Relaxed structures from a DFT study of interstitial H in amorphous In-Ga oxide (In:Ga = 1:2)

They can include metastable forms and reference structures, such as a clean host or a free molecule. Learned potentials proposed many of the starting structures, and made any amorphous part.

A periodic cell (Ga48HIn24O108, charge +1), relaxed in r2SCAN:
181
Lattice="13.1035 0 0 0 13.1035 0 0 0 13.1035" pbc="T T T"
O 3.212 12.862 0.028
Ga 4.521 6.103 0.317
In 9.526 9.953 0.302
O 0.748 8.367 0.403
O 0.816 11.314 0.818
O 6.445 6.429 0.877
O 8.733 8.059 0.885
Ga 3.262 1.292 1.047
H 11.472 7.499 1.119
O 6.071 9.399 1.081
O 10.634 0.649 1.164
O 8.555 2.741 1.182
O 5.981 3.483 1.16
O 3.675 7.746 1.244
In 7.746 4.751 1.319
O 11.36 10.128 1.406
In 6.877 1.542 1.542
Ga 11.625 5.101 1.476
Ga 4.287 9.492 1.547
Ga 0.397 3.041 1.569
O 11.617 3.184 1.66
Ga 7.056 7.966 1.698
O 9.071 11.349 1.766
O 9.774 5.362 1.93
O 1.674 1.838 2.012
Ga 10.102 2.256 2.031
O 4.195 5.328 2.005
O 11.834 7.105 2.002
Ga 0.498 7.943 2.205
O 0.28 4.798 2.271
In 11.003 11.958 2.342
O 6.841 12.859 2.545
O 4.136 0.969 2.584
Ga 5.167 3.874 2.814
In 1.327 11.162 2.815
O 3.301 10.198 2.899
Ga 3.559 6.776 2.998
O 1.701 6.872 3.135
In 9.813 6.922 3.232
Ga 8.106 11.767 3.216
O 0.296 9.39 3.309
O 7.733 7.639 3.402
O 12.687 12.423 3.372
O 6.829 4.869 3.478
O 4.878 8.133 3.538
O 6.352 2.323 3.633
Ga 2.752 1.579 3.736
O 9.538 2.334 3.794
O 3.648 3.305 3.752
O 2.099 12.729 3.93
Ga 0.602 5.503 3.996
In 5.543 0.361 4.074
O 9.695 12.342 4.185
O 10.079 8.648 4.305
O 7.442 10.398 4.25
Ga 4.275 9.641 4.508
In 6.162 6.638 4.574
O 4.196 5.969 4.664
Ga 0.334 0.148 4.843
O 1.224 1.849 4.787
In 7.79 3.33 4.764
O 4.894 11.469 4.758
O 12.374 4.157 4.868
O 12.743 6.872 4.932
Ga 8.318 8.914 4.944
In 12.059 9.05 4.853
O 9.915 5.711 5.084
In 10.11 1.086 5.345
Ga 3.561 4.363 5.26
O 1.74 4.712 5.304
O 3.946 0.959 5.359
O 7.095 12.894 5.456
Ga 0.624 3.257 5.739
O 2.807 9.883 5.667
O 11.62 10.935 5.709
In 3.022 12.069 5.708
Ga 6.453 11.1 5.796
Ga 9.891 11.382 5.841
O 5.646 9.326 5.942
O 12.089 0.99 5.951
O 7.573 7.489 5.978
Ga 11.383 5.07 6.104
O 0.979 12.28 6.309
O 8.612 2.181 6.401
O 7.382 4.802 6.37
Ga 8.72 6.084 6.442
O 8.815 10.033 6.45
O 4.676 3.638 6.499
Ga 0.389 7.185 6.662
O 12.874 8.884 6.771
Ga 4.547 1.829 6.858
O 9.491 12.784 6.948
Ga 7.652 0.409 7.162
O 2.163 7.463 7.154
O 5.169 6.524 7.266
O 10.599 4.002 7.431
O 12.604 5.776 7.42
Ga 5.843 8.308 7.449
Ga 2.682 9.272 7.367
In 12.91 10.946 7.399
O 0.451 2.889 7.527
O 6 1.153 7.745
Ga 12.696 1.278 7.734
O 6.796 11.441 7.661
O 3.65 12.021 7.658
Ga 6.26 5.043 7.849
Ga 3.413 6.353 7.924
O 9.721 6.392 7.899
O 2.576 4.741 8.042
O 3.186 1.684 8.142
Ga 9.551 2.584 8.122
Ga 8.328 10.261 8.277
O 4.232 8.94 8.364
O 1.509 10.162 8.492
O 11.079 1.505 8.553
O 7.181 8.81 8.577
Ga 2.623 0.041 8.778
O 0.689 0.111 8.802
O 8.401 1.213 8.818
In 0.585 4.588 8.836
O 5.694 3.791 9.003
O 9.826 9.196 9.045
In 5.159 11.421 9.044
O 11.693 11.404 9.046
Ga 10.476 5.039 9.101
O 7.139 6.037 9.206
In 3.685 3.37 9.252
In 8.708 7.489 9.37
In 10.232 13 9.505
O 9.18 3.766 9.62
O 8.768 11.511 9.575
In 6.59 1.913 9.7
O 3.714 6.597 9.735
O 12.012 4.188 10.03
Ga 11.013 10.04 10.113
O 0.736 6.329 10.192
Ga 1.167 9.744 10.212
O 3.494 12.259 10.165
Ga 4.193 8.422 10.275
O 10.316 6.395 10.472
O 6.304 12.799 10.459
O 2.16 4.03 10.59
O 5.239 9.972 10.556
O 4.655 2.148 10.738
O 12.613 9.036 10.688
Ga 0.384 13.086 10.687
Ga 2.398 5.912 10.868
O 1.756 1.127 11.012
O 2.438 8.672 10.971
Ga 7.898 12.092 11.115
O 11.794 0.338 11.186
In 6.541 5.954 11.173
In 12.199 6.925 11.312
O 0.996 11.319 11.283
O 9.118 0.313 11.449
O 7.944 7.704 11.378
O 7.14 2.916 11.49
Ga 8.84 3.54 11.455
In 4.542 0.21 11.576
O 5.16 7.58 11.741
Ga 11.979 3.719 11.824
O 10.791 10.668 11.825
Ga 1.949 2.694 11.877
In 6.47 9.211 12.04
O 10.418 2.747 12.083
O 5.059 4.852 12.069
O 7.855 10.689 12.262
Ga 10.543 0.873 12.436
Ga 5.307 3.011 12.428
O 8.477 5.211 12.363
Ga 9.333 6.953 12.426
O 2.729 6.337 12.575
O 10.936 7.856 12.722
O 0.349 3.012 12.752
O 11.876 5.304 12.751
Ga 2.222 11.417 12.765
Ga 2.501 8.195 12.864
In 12.56 10.039 12.851
O 3.361 2.762 13.043
O 5.562 1.196 13.099
O 3.309 9.962 13.088

A periodic cell (Ga48HIn24O108, charge +1), relaxed in HSE06:
181
Lattice="13.1035 0 0 0 13.1035 0 0 0 13.1035" pbc="T T T"
O 3.206 12.873 0.024
Ga 4.53 6.11 0.315
In 9.501 10.018 0.298
O 0.753 8.374 0.421
O 8.707 8.131 0.803
O 0.813 11.296 0.823
O 6.46 6.431 0.882
Ga 3.231 1.288 1.066
H 11.476 7.495 1.136
O 6.06 9.398 1.058
O 10.639 0.665 1.154
O 8.547 2.747 1.205
O 5.992 3.485 1.165
O 3.679 7.749 1.24
In 7.751 4.755 1.311
O 11.332 10.165 1.398
Ga 11.622 5.111 1.469
Ga 4.285 9.492 1.546
In 6.874 1.548 1.555
Ga 0.388 3.05 1.569
O 11.611 3.196 1.664
Ga 7.073 7.983 1.664
O 9.067 11.396 1.77
O 9.772 5.39 1.928
O 1.661 1.848 2.026
Ga 10.101 2.263 2.033
O 4.209 5.337 1.999
O 11.838 7.104 2.01
Ga 0.501 7.932 2.216
O 0.267 4.797 2.28
In 11.001 11.985 2.338
O 4.118 0.947 2.591
O 6.844 12.878 2.567
Ga 5.178 3.885 2.808
In 1.321 11.153 2.817
O 3.301 10.197 2.9
Ga 3.564 6.777 2.989
O 1.709 6.862 3.13
Ga 8.107 11.782 3.231
In 9.82 6.885 3.285
O 0.288 9.386 3.307
O 7.756 7.65 3.359
O 12.68 12.414 3.379
O 6.844 4.864 3.478
O 4.872 8.139 3.529
O 6.35 2.32 3.642
O 3.665 3.298 3.738
Ga 2.757 1.573 3.751
O 9.544 2.333 3.799
O 2.088 12.706 3.945
Ga 0.608 5.497 4
In 5.535 0.356 4.081
O 9.698 12.349 4.191
O 10.089 8.617 4.323
O 7.46 10.405 4.262
In 6.179 6.66 4.516
Ga 4.271 9.642 4.509
O 4.231 5.964 4.642
O 1.236 1.831 4.806
In 7.785 3.32 4.762
In 12.059 9.054 4.85
O 4.889 11.464 4.774
Ga 0.335 0.133 4.851
O 12.396 4.152 4.885
O 12.761 6.87 4.923
Ga 8.331 8.915 4.947
O 9.931 5.684 5.1
Ga 3.579 4.366 5.235
In 10.122 1.088 5.34
O 1.759 4.699 5.288
O 3.946 0.949 5.364
O 7.078 12.887 5.468
Ga 0.647 3.251 5.743
O 2.817 9.881 5.682
O 11.6 10.915 5.723
In 3.015 12.06 5.722
Ga 6.446 11.09 5.805
Ga 9.88 11.388 5.847
O 7.592 7.455 5.918
O 5.652 9.299 5.923
O 12.091 0.986 5.953
Ga 11.392 5.043 6.118
O 0.967 12.255 6.312
O 8.621 2.179 6.39
O 7.394 4.773 6.388
Ga 8.717 6.061 6.437
O 4.656 3.629 6.486
O 8.815 10.034 6.455
Ga 0.386 7.18 6.651
O 12.881 8.879 6.75
Ga 4.542 1.832 6.861
O 9.481 12.8 6.93
Ga 7.665 0.464 7.134
O 2.155 7.448 7.152
O 5.162 6.515 7.291
O 10.606 3.99 7.442
O 12.607 5.775 7.419
Ga 5.808 8.31 7.449
Ga 2.659 9.256 7.37
In 12.899 10.927 7.395
O 0.445 2.894 7.529
O 6.003 1.157 7.735
Ga 12.694 1.283 7.736
O 6.755 11.385 7.667
O 3.63 12.03 7.671
Ga 6.263 5.043 7.854
Ga 3.407 6.355 7.941
O 9.712 6.377 7.893
Ga 9.56 2.58 8.136
O 2.566 4.747 8.076
O 3.195 1.692 8.154
Ga 8.304 10.246 8.277
O 4.207 8.915 8.359
O 7.187 8.766 8.538
O 1.485 10.137 8.495
O 11.073 1.481 8.55
O 0.692 0.128 8.807
Ga 2.62 0.057 8.789
O 8.39 1.231 8.81
In 0.58 4.594 8.838
O 5.675 3.773 8.975
O 11.683 11.384 9.036
Ga 10.481 5.038 9.102
O 9.799 9.195 9.074
In 5.151 11.452 9.052
O 7.147 6.004 9.223
In 3.679 3.372 9.262
In 8.705 7.472 9.354
O 8.75 11.525 9.548
In 10.236 12.983 9.504
O 9.199 3.766 9.623
In 6.582 1.923 9.691
O 3.696 6.606 9.748
O 12.021 4.183 10.03
Ga 11.016 10.024 10.115
O 0.725 6.315 10.213
Ga 1.163 9.751 10.225
O 3.512 12.297 10.171
Ga 4.186 8.425 10.277
O 10.326 6.397 10.455
O 5.25 9.966 10.525
O 6.294 12.819 10.457
O 2.174 4.031 10.609
O 4.663 2.162 10.745
O 12.616 9.036 10.699
Ga 0.388 13.093 10.691
Ga 2.39 5.911 10.877
O 1.744 1.14 11.018
O 2.439 8.687 10.981
Ga 7.889 12.109 11.089
O 11.798 0.332 11.186
In 6.544 5.971 11.179
In 12.189 6.916 11.312
O 7.937 7.703 11.347
O 1.009 11.331 11.282
O 9.139 0.297 11.43
Ga 8.842 3.559 11.449
O 7.149 2.926 11.471
In 4.545 0.237 11.591
O 5.173 7.592 11.732
Ga 11.982 3.718 11.824
O 10.795 10.644 11.827
Ga 1.955 2.697 11.888
In 6.476 9.221 12.02
O 10.416 2.754 12.08
O 5.085 4.859 12.082
O 7.837 10.714 12.242
Ga 10.546 0.883 12.424
Ga 5.327 3.013 12.43
O 8.486 5.227 12.364
Ga 9.325 6.985 12.413
O 2.743 6.351 12.571
O 11.891 5.296 12.75
O 10.95 7.832 12.722
O 0.353 3.014 12.757
Ga 2.217 11.421 12.773
Ga 2.499 8.202 12.869
In 12.544 10.016 12.872
O 3.37 2.737 13.048
O 5.603 1.202 13.09
O 3.3 9.968 13.098

A periodic cell (Ga48HIn24O108, charge +1), relaxed in r2SCAN:
181
Lattice="13.1035 0 0 0 13.1035 0 0 0 13.1035" pbc="T T T"
O 3.276 9.943 0
O 3.214 12.848 0.025
Ga 4.545 6.121 0.303
In 9.463 10.065 0.284
O 0.691 8.354 0.406
H 11.185 7.62 0.511
O 8.68 8.135 0.696
O 0.806 11.33 0.834
O 6.45 6.435 0.894
Ga 3.265 1.274 1.05
O 5.988 3.481 1.149
O 6.068 9.399 1.067
O 10.685 0.685 1.161
O 8.561 2.741 1.163
O 3.666 7.741 1.239
In 7.756 4.764 1.309
O 11.311 10.145 1.367
In 6.886 1.542 1.538
Ga 11.683 5.178 1.514
Ga 0.411 3.039 1.585
Ga 4.287 9.479 1.552
O 11.626 3.249 1.659
Ga 7.091 7.978 1.665
O 9.068 11.451 1.752
O 9.749 5.392 1.881
O 1.678 1.815 2.015
Ga 10.121 2.297 2.012
O 4.195 5.329 1.986
O 11.854 6.981 2.195
Ga 0.398 7.902 2.219
O 0.371 4.764 2.289
In 11.018 11.979 2.34
O 6.833 12.862 2.545
O 4.144 0.974 2.588
Ga 5.174 3.887 2.799
In 1.331 11.142 2.83
O 3.308 10.208 2.902
Ga 3.543 6.776 2.979
O 1.695 6.905 3.152
Ga 8.11 11.796 3.235
In 9.931 6.889 3.268
O 7.804 7.652 3.348
O 0.258 9.392 3.296
O 12.695 12.42 3.382
O 6.833 4.869 3.46
O 4.885 8.152 3.506
O 6.367 2.324 3.628
Ga 2.76 1.589 3.733
O 9.557 2.337 3.779
O 3.673 3.31 3.765
O 2.106 12.726 3.932
Ga 0.616 5.524 4.003
In 5.552 0.369 4.078
O 7.446 10.39 4.218
O 9.713 12.341 4.191
O 10.106 8.643 4.339
In 6.189 6.666 4.492
Ga 4.281 9.646 4.505
O 4.222 5.988 4.635
In 7.816 3.33 4.739
Ga 0.351 0.151 4.844
O 1.24 1.854 4.794
O 4.907 11.476 4.765
O 12.396 4.164 4.887
Ga 8.338 8.909 4.91
In 12.083 9.039 4.886
O 12.762 6.862 5.006
O 9.932 5.682 5.1
In 10.129 1.087 5.333
Ga 3.586 4.394 5.252
O 1.766 4.726 5.321
O 3.957 0.976 5.362
O 7.124 12.885 5.441
Ga 0.654 3.269 5.745
O 2.813 9.885 5.671
O 11.632 10.931 5.728
In 3.037 12.074 5.706
Ga 6.476 11.09 5.786
Ga 9.906 11.381 5.847
O 7.584 7.473 5.937
O 5.65 9.32 5.927
O 12.101 0.986 5.954
Ga 11.408 5.076 6.125
O 7.395 4.771 6.347
O 0.997 12.29 6.316
O 8.638 2.178 6.392
Ga 8.714 6.065 6.433
O 8.78 10.058 6.425
O 4.709 3.681 6.513
Ga 0.388 7.189 6.721
O 12.881 8.893 6.816
Ga 4.555 1.855 6.852
O 9.508 12.785 6.955
Ga 7.672 0.424 7.145
O 5.136 6.521 7.236
O 2.162 7.469 7.188
Ga 5.821 8.292 7.429
Ga 2.681 9.279 7.373
In 12.928 10.961 7.408
O 0.461 2.885 7.534
O 10.619 4.001 7.451
O 12.594 5.781 7.476
O 6.029 1.203 7.711
Ga 12.702 1.274 7.732
O 6.782 11.457 7.657
O 3.658 12.025 7.657
Ga 6.191 4.989 7.755
Ga 3.405 6.346 7.937
O 9.729 6.386 7.89
O 3.198 1.684 8.137
Ga 9.563 2.585 8.123
O 2.583 4.729 8.058
Ga 8.307 10.284 8.256
O 4.233 8.952 8.372
O 7.156 8.831 8.543
O 1.522 10.174 8.511
O 11.096 1.511 8.571
Ga 2.628 0.038 8.774
O 0.693 0.103 8.802
O 8.409 1.218 8.817
In 0.59 4.571 8.847
O 5.68 3.823 9.038
O 9.807 9.2 9
In 5.144 11.387 9.041
Ga 10.465 5.052 9.108
O 7.115 6.032 9.091
O 11.702 11.397 9.053
In 3.676 3.357 9.275
In 8.666 7.5 9.297
In 10.239 12.995 9.501
O 9.183 3.774 9.623
O 8.767 11.514 9.567
In 6.582 1.914 9.684
O 3.75 6.583 9.743
O 12.009 4.285 10.082
O 0.798 6.343 10.139
Ga 11.007 10.012 10.076
Ga 1.15 9.711 10.214
O 3.483 12.246 10.165
Ga 4.179 8.422 10.292
O 6.288 12.81 10.424
O 10.286 6.449 10.5
O 2.145 4.018 10.604
O 5.228 9.964 10.576
O 4.65 2.135 10.739
O 12.591 8.984 10.664
Ga 0.383 13.069 10.686
Ga 2.427 5.898 10.874
O 1.75 1.113 11.013
In 6.455 5.913 11.027
O 2.423 8.653 10.983
Ga 7.879 12.119 11.085
O 11.793 0.312 11.192
In 12.241 6.86 11.242
O 7.881 7.678 11.272
O 0.968 11.287 11.299
O 9.125 0.31 11.45
O 7.135 2.889 11.481
Ga 8.828 3.528 11.453
In 4.541 0.197 11.574
O 5.15 7.556 11.748
O 10.778 10.612 11.796
Ga 1.941 2.676 11.89
Ga 11.976 3.737 11.87
In 6.477 9.183 12.039
O 10.42 2.755 12.076
O 5.048 4.841 12.057
O 7.802 10.728 12.239
O 8.435 5.199 12.32
Ga 9.246 6.928 12.32
Ga 10.55 0.882 12.435
Ga 5.307 2.999 12.431
O 2.72 6.328 12.581
O 10.93 7.819 12.686
O 0.342 2.991 12.762
O 11.931 5.343 12.762
In 12.561 10.074 12.849
Ga 2.214 11.407 12.776
Ga 2.457 8.179 12.891
O 3.361 2.744 13.044
O 5.564 1.183 13.098

A periodic cell (Ga48HIn24O108, charge +1), relaxed in HSE06:
181
Lattice="13.1035 0 0 0 13.1035 0 0 0 13.1035" pbc="T T T"
O 3.278 9.947 0.006
O 3.221 12.857 0.021
Ga 4.548 6.126 0.306
In 9.46 10.097 0.278
O 0.698 8.37 0.419
H 11.188 7.602 0.506
O 8.679 8.172 0.658
O 0.821 11.324 0.84
O 6.465 6.435 0.893
O 6.063 9.393 1.047
Ga 3.242 1.27 1.065
O 10.673 0.692 1.153
O 8.553 2.745 1.186
O 5.998 3.486 1.155
O 3.67 7.742 1.234
In 7.763 4.767 1.309
O 11.304 10.186 1.357
Ga 11.677 5.181 1.509
In 6.882 1.55 1.551
Ga 0.403 3.046 1.582
Ga 7.109 7.988 1.637
Ga 4.289 9.475 1.554
O 11.621 3.252 1.659
O 9.066 11.454 1.763
O 9.746 5.403 1.89
O 1.668 1.825 2.023
Ga 10.118 2.302 2.016
O 4.207 5.339 1.985
O 11.851 6.981 2.191
Ga 0.397 7.895 2.225
O 0.354 4.762 2.296
In 11.01 12 2.339
O 4.125 0.949 2.595
O 6.84 12.88 2.564
Ga 5.182 3.897 2.795
In 1.325 11.134 2.834
O 3.308 10.207 2.9
Ga 3.546 6.779 2.975
O 1.699 6.894 3.139
Ga 8.108 11.799 3.242
In 9.94 6.877 3.285
O 7.814 7.664 3.318
O 0.255 9.387 3.297
O 12.685 12.412 3.387
O 6.842 4.865 3.464
O 4.874 8.156 3.501
O 6.365 2.319 3.635
Ga 2.762 1.582 3.744
O 3.686 3.302 3.749
O 9.561 2.341 3.787
O 2.092 12.704 3.949
Ga 0.621 5.519 4.003
In 5.543 0.363 4.083
O 7.46 10.399 4.24
O 9.71 12.349 4.194
O 10.112 8.625 4.345
In 6.2 6.684 4.448
Ga 4.272 9.648 4.506
O 4.25 5.981 4.618
In 7.806 3.323 4.74
O 1.248 1.837 4.808
O 4.898 11.472 4.778
Ga 0.348 0.138 4.85
O 12.413 4.161 4.901
Ga 8.348 8.909 4.914
In 12.079 9.043 4.878
O 12.78 6.864 4.991
O 9.953 5.682 5.11
Ga 3.601 4.393 5.229
In 10.136 1.091 5.328
O 1.781 4.711 5.302
O 3.956 0.965 5.366
O 7.1 12.881 5.457
Ga 0.67 3.263 5.746
O 2.817 9.886 5.684
O 11.612 10.916 5.737
In 3.027 12.068 5.719
Ga 6.461 11.083 5.797
Ga 9.893 11.387 5.849
O 7.597 7.449 5.889
O 5.647 9.298 5.911
O 12.1 0.987 5.953
Ga 11.413 5.056 6.132
O 0.981 12.273 6.323
O 8.644 2.179 6.381
O 7.408 4.753 6.364
Ga 8.716 6.055 6.423
O 8.791 10.052 6.435
O 4.689 3.667 6.495
Ga 0.387 7.185 6.703
O 12.886 8.889 6.79
Ga 4.552 1.855 6.853
O 9.497 12.803 6.933
Ga 7.683 0.477 7.119
O 2.155 7.457 7.184
O 5.135 6.513 7.262
Ga 5.79 8.298 7.428
Ga 2.661 9.266 7.375
In 12.916 10.941 7.401
O 0.454 2.891 7.533
O 10.622 3.995 7.458
O 12.596 5.782 7.468
O 6.027 1.195 7.707
Ga 12.701 1.278 7.732
O 6.743 11.397 7.662
O 3.636 12.027 7.669
Ga 6.207 4.998 7.771
O 9.711 6.373 7.892
Ga 3.401 6.349 7.951
O 3.207 1.69 8.147
Ga 9.572 2.583 8.134
O 2.573 4.737 8.086
Ga 8.288 10.265 8.257
O 4.209 8.925 8.367
O 7.163 8.787 8.511
O 1.498 10.151 8.511
O 11.09 1.488 8.566
O 0.696 0.125 8.813
Ga 2.625 0.051 8.782
O 8.4 1.237 8.807
In 0.585 4.579 8.844
O 5.665 3.795 8.998
O 9.779 9.196 9.04
In 5.138 11.422 9.049
O 11.692 11.379 9.041
Ga 10.466 5.052 9.107
O 7.12 6 9.13
In 3.673 3.359 9.277
In 8.659 7.483 9.294
O 8.751 11.529 9.538
In 10.243 12.98 9.5
O 9.201 3.773 9.627
In 6.577 1.922 9.675
O 3.732 6.591 9.754
O 12.015 4.277 10.077
Ga 11.013 9.998 10.079
O 0.784 6.326 10.162
Ga 1.146 9.716 10.223
O 3.501 12.285 10.171
Ga 4.172 8.425 10.291
O 6.283 12.824 10.429
O 10.293 6.447 10.492
O 5.237 9.96 10.543
O 2.161 4.017 10.616
O 4.66 2.151 10.744
O 12.594 8.979 10.665
Ga 0.387 13.077 10.693
Ga 2.42 5.895 10.88
O 1.74 1.122 11.032
O 2.425 8.668 10.99
In 6.463 5.941 11.058
Ga 7.878 12.127 11.064
O 11.797 0.306 11.194
In 12.23 6.859 11.24
O 7.877 7.68 11.264
O 0.978 11.293 11.305
O 9.145 0.293 11.432
Ga 8.83 3.543 11.446
O 7.143 2.9 11.461
In 4.548 0.227 11.585
O 5.16 7.573 11.739
O 10.793 10.591 11.8
Ga 1.947 2.683 11.899
Ga 11.978 3.74 11.867
In 6.475 9.202 12.021
O 10.419 2.761 12.073
O 5.071 4.85 12.07
O 7.804 10.735 12.217
O 8.449 5.209 12.328
Ga 9.243 6.944 12.315
Ga 10.552 0.89 12.425
Ga 5.326 3.004 12.432
O 2.732 6.341 12.577
O 10.933 7.801 12.686
O 0.346 3.004 12.763
O 11.936 5.341 12.759
Ga 2.224 11.411 12.783
Ga 2.458 8.186 12.894
In 12.566 10.079 12.866
O 3.37 2.723 13.048
O 5.601 1.193 13.091

A periodic cell (Ga48HIn24O108, charge +1), relaxed in r2SCAN:
181
Lattice="13.1035 0 0 0 13.1035 0 0 0 13.1035" pbc="T T T"
O 3.206 12.852 0.02
O 3.219 9.966 0.058
In 9.39 10.294 0.23
Ga 4.568 6.162 0.287
O 0.711 8.391 0.493
O 8.701 8.315 0.656
O 6.502 6.492 0.869
H 13.078 11.354 0.873
O 11.565 10.714 0.965
O 0.932 11.592 1.015
Ga 3.212 1.246 1.086
O 5.993 3.498 1.143
O 6.048 9.424 1.064
O 10.559 0.697 1.201
O 8.561 2.799 1.191
In 7.768 4.804 1.288
O 3.658 7.757 1.25
In 6.905 1.57 1.548
Ga 11.72 5.215 1.482
Ga 0.424 3.037 1.608
Ga 7.133 8.048 1.646
Ga 4.281 9.487 1.578
O 11.639 3.268 1.693
O 9.768 5.458 1.796
Ga 10.114 2.357 2.039
O 4.233 5.367 1.977
O 9.191 11.157 2.039
O 1.674 1.802 2.067
O 0.435 4.756 2.285
Ga 0.412 7.893 2.282
O 11.943 6.892 2.382
In 11.02 12.078 2.431
O 6.907 12.871 2.534
O 4.159 0.967 2.59
Ga 5.18 3.905 2.786
O 3.296 10.192 2.944
Ga 3.546 6.785 2.985
In 1.36 11.111 3.001
O 1.707 6.931 3.222
In 9.959 6.882 3.251
O 7.831 7.659 3.309
O 0.153 9.417 3.298
Ga 8.112 11.81 3.34
O 6.842 4.873 3.436
O 4.884 8.173 3.508
O 12.714 12.428 3.457
O 6.371 2.317 3.627
Ga 2.792 1.601 3.766
O 9.563 2.37 3.811
O 3.682 3.329 3.753
Ga 0.592 5.525 4.012
O 2.136 12.75 3.986
In 5.569 0.354 4.068
O 7.371 10.364 4.198
O 9.719 12.404 4.256
In 6.194 6.676 4.44
O 10.11 8.625 4.356
Ga 4.273 9.646 4.54
O 4.233 5.997 4.631
In 7.81 3.335 4.738
O 1.271 1.877 4.833
O 4.899 11.484 4.789
Ga 0.377 0.194 4.888
O 12.407 4.168 4.894
Ga 8.333 8.918 4.864
O 9.909 5.625 5.033
In 12.067 8.996 4.962
O 12.747 6.843 5.091
Ga 3.587 4.409 5.248
O 1.769 4.743 5.338
O 3.989 0.994 5.367
In 10.139 1.131 5.377
O 7.147 12.851 5.426
O 2.789 9.906 5.695
Ga 0.663 3.29 5.774
O 11.623 10.904 5.766
Ga 6.474 11.063 5.801
In 3.061 12.106 5.765
O 7.564 7.488 5.882
Ga 9.916 11.399 5.894
O 12.106 1.001 5.985
O 5.605 9.319 5.956
Ga 11.389 5.091 6.109
O 7.357 4.777 6.312
Ga 8.679 6.067 6.339
O 1.004 12.296 6.33
O 8.609 2.165 6.413
O 8.701 10.114 6.371
O 4.697 3.693 6.511
Ga 0.366 7.167 6.806
Ga 4.553 1.874 6.871
O 12.892 8.888 6.881
O 9.512 12.793 7.002
Ga 7.66 0.409 7.15
O 2.151 7.46 7.217
O 5.118 6.515 7.263
O 10.645 3.926 7.404
Ga 5.776 8.284 7.447
Ga 2.652 9.273 7.392
In 12.949 10.981 7.428
O 12.557 5.748 7.53
O 0.475 2.867 7.556
O 6.036 1.212 7.701
O 6.747 11.452 7.665
O 3.639 12.073 7.714
Ga 12.694 1.272 7.769
Ga 6.19 4.991 7.755
O 9.72 6.346 7.763
Ga 3.394 6.341 7.969
Ga 9.557 2.54 8.135
O 2.586 4.719 8.083
O 3.202 1.696 8.167
Ga 8.258 10.254 8.225
O 4.206 8.96 8.394
O 7.136 8.792 8.534
O 1.531 10.199 8.538
O 11.09 1.485 8.613
O 0.664 0.068 8.818
O 8.399 1.18 8.84
O 9.792 9.148 8.786
Ga 2.613 0.078 8.865
In 0.607 4.532 8.87
O 5.681 3.803 9.015
Ga 10.478 5.007 8.997
O 11.67 11.38 9.036
O 7.125 6.003 9.105
In 5.11 11.384 9.056
In 8.687 7.447 9.239
In 3.685 3.366 9.305
In 10.216 12.949 9.509
O 9.197 3.748 9.586
O 8.735 11.447 9.57
In 6.586 1.933 9.684
O 3.739 6.592 9.771
Ga 10.958 9.918 9.913
O 12.037 4.242 10.111
O 0.814 6.327 10.111
Ga 1.143 9.742 10.24
O 3.474 12.237 10.225
O 10.282 6.359 10.3
Ga 4.173 8.42 10.318
O 6.26 12.84 10.374
O 12.583 8.938 10.538
O 2.154 4.01 10.646
O 5.234 9.957 10.586
Ga 0.355 13.046 10.711
O 4.659 2.143 10.76
O 1.738 1.117 10.936
Ga 2.419 5.894 10.898
O 2.416 8.676 11.013
Ga 7.828 12.137 11.035
In 6.525 5.924 11.071
In 12.165 6.639 11.134
O 11.773 0.285 11.234
O 7.926 7.725 11.244
O 0.944 11.292 11.342
Ga 8.854 3.591 11.424
O 9.128 0.251 11.459
O 7.156 2.956 11.459
In 4.567 0.201 11.605
O 10.557 10.364 11.623
O 5.168 7.561 11.771
Ga 1.962 2.635 11.896
Ga 12.008 3.629 11.883
In 6.505 9.193 12.037
O 10.4 2.737 12.083
O 5.067 4.857 12.063
O 8.472 5.274 12.292
O 7.651 10.885 12.328
Ga 5.328 3.009 12.439
Ga 9.274 7.056 12.39
Ga 10.52 0.874 12.456
O 10.998 7.672 12.549
O 2.72 6.348 12.595
In 12.182 9.404 12.652
O 0.354 2.855 12.788
O 12.039 5.234 12.757
Ga 2.182 11.415 12.761
Ga 2.448 8.194 12.91
O 5.661 1.186 13.064
O 3.373 2.697 13.061
